Computed properties of Ra2YSbO6 (Fm-3m)

Ra2YSbO6 was derived from Ra2LaBiO6 (C2/m; itself a constructed crystal) by replacing La by Y, then replacing Bi by Sb.

How was it computed?
Structure relaxed by PBEsol in our DFT code. Also run on that structure: the hybrid HSE06 (VASP). Relaxed separately: the machine-learned potential PET-MAD-S 1.6 and r2SCAN (our DFT code).

Computing times, on virtual CPUs of a shared AMD EPYC server
Method | k-points | One run
PBEsol (our DFT code) | 6×6×6 | 85 s on 1 CPU
r2SCAN (our DFT code) | 6×6×6 | 40 s on 1 CPU
DSH (our DFT code) | 3×3×3 | 92 s on 1 CPU
HSE06 (VASP) | 3×3×3 | not given
HSE06+BSE (VASP) | 5×5×5 | not given
PET-MAD-S 1.6 | n/a | under 1 s on 1 CPU
One run is the wall time to compute the 10-atom cell from scratch, at fixed geometry with those k-points, plus any analysis of its bands, orbitals and charges, which differs between methods. One run of DSH (our DFT code) leaves out the run for its permittivity. Semilocal runs correct the energies, forces and stresses of HSE06 (VASP) for a coarse k-mesh, and a single run's time leaves them out. The time of a method with +BSE in its name includes its semilocal bands and screening, but not the run whose gap it borrows.

Spin-orbit coupling is left out of the properties listed below, though the crystal holds Ra and Sb. The HSE06 k-mesh is coarse, which can put its gap about 0.05 eV off.

Where are the atoms?
data_Ra2YSbO6
_symmetry_space_group_name_H-M 'Fm-3m'
_symmetry_Int_Tables_number 225
_cell_length_a 8.479
_cell_length_b 8.479
_cell_length_c 8.479
_cell_angle_alpha 90
_cell_angle_beta 90
_cell_angle_gamma 90
loop_
_atom_site_label
_atom_site_fract_x
_atom_site_fract_y
_atom_site_fract_z
O1 0 0 0.263
Y1 0 0 0
Sb1 0 0 0.5
Ra1 0.25 0.25 0.25

Y has 6 O at 2.23 Å; Sb has 6 O at 2.01 Å.

What does the calculation predict?
Property | PBEsol | HSE06 | PET-MAD-S 1.6 | r2SCAN
Band gap (eV) | 3.61 | 5.36 | n/a | 4.38
Formation energy (eV/atom) | −2.702 | n/a | n/a | −2.885
Volume per atom (Å³) | 15.24 | n/a | 15.80 | 15.47
Mean static permittivity | 20.7 | n/a | n/a | 18.4
Bulk modulus (GPa) | 138 | n/a | 121 | 140
Harmonic-mean electron mass (m_e) | 0.351 | 0.355 | n/a | 0.372

In PBEsol the gap is direct; the valence edge is mainly O p; the conduction edge is mainly O s, O p and Sb s. The hybrid DSH in our DFT code disagrees on the band gap, giving 6.86 eV. Excitons were added by the Bethe-Salpeter equation (HSE06+BSE, in VASP), on r2SCAN bands moved rigidly to the gap of HSE06. In tests, such excitons' binding energies lay 10 to 90% above those of published calculations. The ions are held still. In a polar crystal their screening weakens the real binding, at times severalfold if it is well under 1 eV. The equation's k-mesh and limited bands can put its refractive index 5% off, or 10% near the absorption edge. HSE06's gap is often 1 to 3 eV too narrow in a wide-gap crystal, and about 1 eV in a thin film, which puts the excitons too low by as much, and an index up to 15% too high. In HSE06+BSE, the lowest direct exciton's binding energy is 0.67 eV and the mean refractive index at 589 nm is 2.06. The binding energy counts from the smallest direct gap, and that exciton is dark or weak.

What is known of its stability?
At 0 K, PBEsol finds no imaginary vibration at the zone centre.